Relaxed surfaces of Sr2ZnGe2O7 (P-421m)

Miller indices refer to the conventional cell with roughly a = 8.2 Å, c = 5.3 Å. A slab's termination, or an adsorbate's site, needn't be the most stable one. Unless it was free, the lattice is the bulk crystal's, which may come from another functional.

A (101) slab (12 Ge, 42 O, 12 Sr and 6 Zn atoms), relaxed in r2SCAN:
72
Lattice="8.1534 0 0 0 9.7409 0 0 0 30.2463" pbc="T T F"
O 6.939 9.523 7.688
Sr 7.037 7.257 8.146
Ge 6.959 0.815 9.032
O 1.025 7.444 9.003
O 7.629 2.398 9.235
O 4.974 7.666 9.437
O 5.335 1.015 9.793
Zn 4.155 9.316 9.854
O 6.674 5.785 10.429
Ge 1.066 8.437 10.366
O 7.896 9.678 10.387
Sr 5.66 3.343 10.46
O 2.483 9.459 10.715
O 4.008 5.368 10.851
Ge 5.211 6.679 10.868
Sr 1.166 2.061 11.123
O 1.349 4.476 11.517
Zn 0.012 5.846 11.725
O 0.71 7.662 11.924
Ge 2.954 4.709 12.146
O 3.592 3.052 12.157
O 7.014 2.464 12.286
O 5.161 7.612 12.329
Sr 6.883 9.483 12.654
Sr 2.747 8.371 13.219
O 1.124 0.67 13.399
O 7.348 5.224 13.434
Ge 6.979 3.526 13.643
O 3.047 5.659 13.597
O 4.757 0.558 13.879
Zn 4.109 2.401 13.92
O 5.548 3.513 14.662
Ge 1.173 1.598 14.849
O 0.043 2.996 14.836
Sr 5.412 6.093 14.768
O 6.725 8.694 15.035
O 2.648 2.475 15.211
O 4.12 8.173 15.41
Ge 5.25 9.571 15.398
Sr 1.335 5.076 15.478
O 1.471 7.656 15.584
Zn 0.033 8.768 16.326
O 0.681 0.87 16.367
O 7.124 5.51 16.649
Ge 2.902 7.643 16.603
O 5.2 0.758 16.848
O 3.271 5.945 16.813
Sr 6.824 2.798 17.027
Sr 2.806 1.686 17.592
O 1.084 3.557 17.917
O 2.937 8.705 17.96
Ge 7.031 6.46 18.1
O 7.669 8.117 18.089
O 4.787 3.507 18.322
Zn 4.088 5.323 18.522
O 5.425 6.693 18.729
Sr 5.243 9.108 19.123
Ge 1.134 4.489 19.379
O 8.084 5.801 19.395
O 6.56 1.71 19.532
O 2.597 5.383 19.817
Sr 1.583 7.826 19.786
O 3.819 1.491 19.859
Ge 5.142 2.732 19.88
Zn 0.078 1.853 20.392
O 1.258 0.414 20.453
O 0.898 3.503 20.81
O 3.553 8.771 21.012
Ge 2.882 0.613 21.214
O 5.101 3.725 21.243
Sr 2.96 3.912 22.1
O 2.862 1.646 22.558

A (201) slab (16 Ge, 56 O, 16 Sr and 8 Zn atoms), relaxed in r2SCAN:
96
Lattice="8.1534 0 0 0 13.4203 0 0 0 30.6159" pbc="T T F"
O 5.795 1.267 8.353
O 6.574 5.408 8.83
O 7.543 8.408 9.201
Ge 5.322 0.144 9.537
O 3.767 12.591 9.522
Ge 6.843 6.876 9.621
Sr 6.618 3.169 9.694
O 6.407 12.153 9.702
Sr 5.635 9.837 9.922
O 1.447 11.267 10.405
O 5.328 7.416 10.459
O 1.098 3.857 10.594
Zn 8.016 12.186 10.579
Zn 4.144 6.012 10.7
O 5.15 1.145 10.974
O 4.497 4.17 11.017
Sr 1.155 8.825 10.956
Ge 2.979 11.927 10.973
O 7.884 6.526 11.102
Sr 2.844 2.134 11.164
O 2.413 6.502 11.306
Ge 1.046 5.354 11.425
O 3.756 10.424 11.537
O 7.116 9.773 11.945
O 2.811 13.15 12.201
O 6.792 3.255 12.332
O 7.613 12.634 12.436
Ge 5.264 4.007 12.609
Ge 7.01 11.095 13.054
Sr 5.391 0.445 13.238
O 0.811 5.254 13.181
O 4.239 2.696 13.282
Sr 6.904 7.252 13.263
O 1.546 2.228 13.538
Zn 4.066 10.238 13.477
Zn 0.069 3.507 13.605
O 5.144 5.439 13.577
O 1.157 8.349 13.655
O 5.531 11.468 13.901
Sr 2.752 6.4 14.104
O 4.904 8.568 14.112
Sr 1.34 13.139 14.231
O 8.104 10.875 14.446
Ge 2.954 2.588 14.531
Ge 1.196 9.637 14.805
O 2.64 10.643 14.763
O 7.067 0.533 15.133
O 3.354 1.025 15.22
O 7.431 3.525 15.396
O 2.99 4.017 15.483
Ge 5.273 8.334 15.811
O 6.717 7.327 15.853
Ge 7.031 1.962 16.085
O 4.027 7.095 16.17
Sr 5.417 4.831 16.385
O 0.827 9.402 16.504
Sr 6.829 11.57 16.512
O 1.454 6.502 16.715
Zn 4.146 1.043 17.011
O 5.234 9.621 16.961
O 1.068 12.531 17.039
O 5.623 2.322 17.078
Zn 8.142 7.733 17.139
O 0.162 1.854 17.334
Sr 1.315 4.105 17.378
Sr 2.827 10.718 17.353
O 4.888 12.716 17.435
Ge 2.933 6.875 17.561
Ge 1.187 0.543 18.007
O 3.537 5.336 18.18
O 2.716 1.295 18.284
O 6.888 4.82 18.415
O 3.039 8.197 18.671
O 7.833 7.546 19.079
Ge 5.123 12.616 19.191
O 6.49 11.468 19.31
Sr 6.921 2.415 19.452
O 3.808 11.444 19.514
O 0.42 0.38 19.599
O 1.073 3.405 19.642
Ge 7.055 6.043 19.643
Sr 5.231 9.145 19.66
Zn 0.067 11.958 19.915
O 5.175 0.693 20.021
Zn 3.939 5.784 20.037
O 5.523 6.704 20.211
O 1.251 10.554 20.157
Sr 1.558 8.133 20.694
Sr 2.541 1.381 20.922
O 2.33 5.817 20.913
Ge 2.766 11.094 20.994
Ge 1.245 4.405 21.079
O 7.844 5.38 21.094
O 3.467 9.562 21.415
O 2.498 12.562 21.786
O 1.718 3.282 22.263

A (110) slab (8 Ge, 28 O, 8 Sr and 4 Zn atoms), relaxed in r2SCAN with the first 20 atoms held:
48
Lattice="5.3298 0 0 0 11.5306 0 0 0 27.2382" pbc="T T F"
Sr 2.629 2.883 11.507
O 1.103 7.268 11.929
O 1.103 10.028 11.929
Zn 0 0 12.486
Zn 0 5.765 12.486
O 1.103 1.503 13.044
O 1.103 4.262 13.044
Sr 2.629 8.648 13.465
Ge 0.253 2.883 13.719
O 3.861 2.883 13.773
O 4.227 6.323 13.989
O 4.227 10.973 13.989
Sr 2.701 0.979 15.369
O 0.96 2.883 15.369
Sr 2.701 4.786 15.369
Ge 5.077 6.998 15.369
O 1.468 7.052 15.369
O 4.37 8.648 15.369
O 1.468 10.244 15.369
Ge 5.077 10.298 15.369
Sr 2.646 2.883 8.006
O 4.046 0.724 8.176
O 4.046 5.041 8.176
Ge 4.99 1.205 9.543
O 1.394 1.291 9.528
O 1.394 4.474 9.528
Ge 4.99 4.56 9.543
O 1.103 8.648 9.488
O 4.361 2.883 9.756
Sr 2.617 6.703 9.828
Sr 2.617 10.593 9.828
O 4.229 0.521 10.981
O 4.229 5.245 10.981
Ge 0.342 8.648 11.065
O 3.924 8.648 11.084
O 3.852 2.883 16.747
O 4.216 6.42 16.801
O 4.216 10.875 16.801
Ge 0.208 2.883 17.014
Sr 2.63 8.648 17.268
O 1.052 1.484 17.641
O 1.052 4.281 17.641
Zn 0.197 5.813 18.067
Zn 0.197 11.483 18.067
O 1.039 7.277 18.903
O 1.039 10.019 18.903
Ge 0.088 8.648 19.283
O 3.772 8.648 19.455

A (221) slab (20 Ge, 70 O, 20 Sr and 10 Zn atoms), relaxed in r2SCAN with the first 47 atoms held:
120
Lattice="11.5306 0 0 5.7653 12.1188 0 0 0 28.8258" pbc="T T F"
Ge 4.532 7.782 12.194
Ge 12.764 7.782 12.194
Zn 5.765 1.945 12.314
Zn 11.531 1.945 12.314
O 7.268 3.18 12.349
O 10.028 3.18 12.349
O 2.883 0.042 12.748
Sr 2.883 4.723 12.704
O 8.648 8.849 12.771
O 8.648 5.954 13.02
O 5.208 6.378 13.004
O 12.088 6.378 13.004
O 4.479 9.296 13.013
O 12.817 9.296 13.013
O 6.323 0.261 13.112
O 10.973 0.261 13.112
O 1.503 2.65 13.329
O 4.262 2.65 13.329
Ge 2.883 1.581 13.519
Sr 6.744 10.381 13.599
Sr 10.552 10.381 13.599
Ge 8.648 7.442 13.886
Sr 8.648 3.792 14.426
O 14.413 11.848 14.393
Ge 6.998 0.352 14.73
Ge 10.298 0.352 14.73
Zn 5.765 6.633 14.85
Zn 11.531 6.633 14.85
O 7.268 7.868 14.884
O 10.028 7.868 14.884
Sr 14.413 9.411 15.239
O 2.883 1.418 15.307
O 2.883 4.73 15.283
O 7.052 1.866 15.549
O 10.244 1.866 15.549
O 12.088 11.067 15.539
O 16.739 11.067 15.539
O 6.323 4.949 15.647
O 10.973 4.949 15.647
O 8.648 10.642 15.555
O 4.262 7.338 15.865
O 13.033 7.338 15.865
Sr 4.786 2.95 16.135
Sr 12.51 2.95 16.135
Ge 14.413 6.269 16.055
Ge 2.883 0.011 16.421
O 8.648 4.418 16.929
O 14.413 11.828 7.704
O 5.639 3.047 8.271
O 11.657 3.047 8.271
O 14.413 8.74 8.428
Ge 14.413 10.421 8.72
Sr 6.838 1.078 8.799
Sr 10.457 1.078 8.799
O 2.883 2.538 9.11
Sr 14.413 6.54 9.42
Ge 4.532 3.115 9.566
Ge 12.764 3.115 9.566
O 12.999 10.831 9.817
O 15.828 10.831 9.817
Zn 5.585 9.538 10.135
Zn 11.711 9.538 10.135
O 8.648 4.273 10.154
O 8.648 7.371 10.328
Sr 2.883 0.219 10.362
O 4.421 4.631 10.443
O 12.875 4.631 10.443
O 8.648 1.371 10.489
O 0.781 1.629 10.537
O 4.984 1.629 10.537
O 5.228 7.731 10.575
O 12.068 7.731 10.575
O 7.308 10.088 10.674
O 9.988 10.088 10.674
Ge 8.648 8.947 10.944
Sr 6.796 5.612 11.036
Sr 10.5 5.612 11.036
Ge 8.648 2.95 11.259
O 14.413 7.177 11.833
Sr 14.413 11.357 11.899
Sr 8.648 8.532 16.977
Ge 7.011 5.037 17.251
Ge 10.285 5.037 17.251
O 1.49 0.484 17.368
O 4.275 0.484 17.368
Zn 5.853 11.275 17.415
Zn 11.443 11.275 17.415
Sr 8.648 1.954 17.739
O 14.413 6.129 17.844
O 6.335 3.662 18.135
O 10.961 3.662 18.135
O 6.321 9.551 18.076
O 10.975 9.551 18.076
O 7.069 6.49 18.161
O 10.227 6.49 18.161
O 2.883 3.227 18.26
O 14.413 9.281 18.289
O 13.058 11.97 18.279
O 15.769 11.97 18.279
Ge 14.413 10.967 18.458
Sr 4.916 7.63 18.719
Sr 12.38 7.63 18.719
Ge 2.883 4.769 19.036
O 8.648 9.236 19.341
Sr 2.883 0.802 19.544
Zn 5.886 4.415 19.849
Zn 11.41 4.415 19.849
Ge 6.963 9.779 19.759
Ge 10.333 9.779 19.759
O 4.28 5.282 19.955
O 13.016 5.282 19.955
O 8.648 2.196 20.179
O 6.963 11.407 20.224
O 10.333 11.407 20.224
Sr 8.648 7.025 20.431
O 6.425 8.336 20.561
O 10.871 8.336 20.561
Ge 8.648 3.706 20.849
O 7.286 4.723 21.071
O 10.01 4.723 21.071
